Relaxed crystal structures

BeSc2S4 (Fd-3m), relaxed in r2SCAN:
{"group": "Fd-3m", "origin": 2, "cell": {"a": 10.205}, "sites": [["Be", "8a", 0.125, 0.125, 0.125], ["Sc", "16d", 0.5, 0.5, 0.5], ["S", "32e", 0.2483, 0.2483, 0.2483]]}

Mg2Sc3AlS8 (R-3m), relaxed in r2SCAN:
{"group": "R-3m", "cell": {"a": 7.466, "c": 18.255}, "sites": [["Al", "3a", 0, 0, 0], ["Sc", "9d", 0.5, 0, 0.5], ["Mg", "6c", 0, 0, 0.3748], ["S", "6c", 0, 0, 0.2423], ["S", "18h", 0.1518, 0.8482, 0.0814]]}
